Relaxed structures: AlAs0.3125Sb0.6875/GaSb on InAs(110)

Each layer is strained to the substrate's lattice, and an alloy is one quasirandom cell.

A superlattice of the two layers (Al32As10Ga32Sb54), relaxed in r2SCAN:
128
Lattice="8.6069 0 0 0 12.172 0 0 0 34.1912" pbc="T T T"
Al 0 5.886 1.015
Sb 6.463 10.632 1.043
Al 4.308 12.155 1.02
As 2.151 4.557 1.072
As 6.458 4.56 1.116
Sb 2.143 10.626 1.084
Al 8.598 0.057 1.195
Al 4.308 5.948 1.152
Al 2.051 3.024 3.037
Sb 4.319 1.601 3.107
As 8.583 1.611 3.14
As 4.329 7.489 3.132
Sb 8.592 7.517 3.105
Al 2.268 8.941 3.142
Al 6.347 8.976 3.105
Al 6.544 3.11 3.157
Al 0.001 0.095 5.127
Al 4.408 6.026 5.145
Al 4.302 0.023 5.234
As 6.449 4.548 5.227
Sb 2.154 4.557 5.212
Al 8.496 5.965 5.235
Sb 2.146 10.639 5.2
Sb 6.462 10.642 5.192
Sb 4.323 1.596 7.372
Sb 8.591 1.59 7.367
Al 6.449 3.204 7.36
Sb 4.321 7.522 7.367
Sb 8.591 7.513 7.374
Al 2.138 9.078 7.352
Al 6.471 9.105 7.365
Al 2.161 3.13 7.458
Al 4.316 -0.001 9.478
As 2.153 4.562 9.489
As 6.457 4.559 9.477
Al 8.604 5.89 9.478
Sb 2.145 10.634 9.507
Sb 6.463 10.639 9.511
Al 8.593 0.074 9.577
Al 4.313 5.954 9.554
As 8.586 1.619 11.528
Al 2.05 3.038 11.456
Al 6.544 3.112 11.526
As 4.325 7.485 11.538
Sb 4.314 1.611 11.57
Sb 8.597 7.51 11.575
Al 2.267 8.945 11.571
Al 6.349 8.964 11.559
Al -0.001 0.076 13.5
Sb 2.153 4.561 13.636
As 6.451 4.553 13.592
Al 4.408 6.032 13.561
Sb 2.144 10.639 13.625
Sb 6.463 10.64 13.632
Al 4.303 0.004 13.68
Al 8.496 5.973 13.72
Sb 8.582 1.538 15.741
Al 6.45 3.143 15.664
Sb 4.329 1.542 15.837
Al 2.156 3.044 15.811
Sb 4.325 7.583 15.751
Sb 8.585 7.576 15.842
Al 2.143 9.115 15.802
Al 6.462 9.156 15.84
Ga 8.599 0.039 17.945
Sb 6.455 4.577 17.933
Ga 4.31 0.03 18.004
Sb 2.152 4.582 17.989
Ga 4.307 6.111 17.961
Ga 8.603 6.101 18.022
Sb 2.151 10.671 17.966
Sb 6.456 10.674 18.012
Sb 0.004 1.543 20.125
Ga 6.452 3.064 20.113
Sb 4.302 7.632 20.129
Ga 2.151 9.166 20.144
Sb 4.299 1.54 20.161
Ga 2.154 3.073 20.156
Sb 0.003 7.632 20.165
Ga 6.457 9.154 20.169
Ga 0 0.029 22.302
Ga 4.304 0.024 22.322
Sb 2.152 4.583 22.322
Sb 6.455 4.579 22.292
Ga 0 6.105 22.316
Ga 4.304 6.11 22.298
Sb 2.152 10.67 22.315
Sb 6.456 10.671 22.325
Sb 0 1.544 24.476
Sb 4.304 1.547 24.477
Ga 2.152 3.072 24.491
Ga 6.455 3.074 24.476
Sb 4.305 7.616 24.477
Sb 8.606 7.618 24.477
Ga 2.151 9.146 24.475
Ga 6.456 9.146 24.481
Ga 0 0.024 26.646
Ga 4.304 0.019 26.627
Ga 0 6.103 26.638
Sb 2.152 10.668 26.635
Sb 6.455 10.669 26.636
Sb 2.152 4.576 26.666
Sb 6.455 4.574 26.662
Ga 4.304 6.107 26.655
Sb -0.001 1.526 28.829
Sb 4.304 1.523 28.795
Ga 2.154 3.05 28.832
Ga 6.453 3.054 28.839
Sb 4.305 7.634 28.818
Sb 8.606 7.634 28.785
Ga 2.15 9.164 28.805
Ga 6.457 9.165 28.801
Ga 0 6.097 30.921
Ga -0.001 0.04 31.023
Ga 4.304 0.034 30.97
Sb 2.152 4.58 30.988
Sb 6.454 4.577 31.01
Ga 4.303 6.107 30.978
Sb 2.151 10.665 30.985
Sb 6.456 10.663 30.979
Sb 4.3 1.589 33.114
Sb 0.003 7.542 33.107
Ga 2.139 9.102 33.119
Ga 6.468 9.089 33.1
Sb 0.004 1.585 33.2
Ga 2.157 3.14 33.215
Ga 6.45 3.131 33.248
Sb 4.301 7.558 33.184
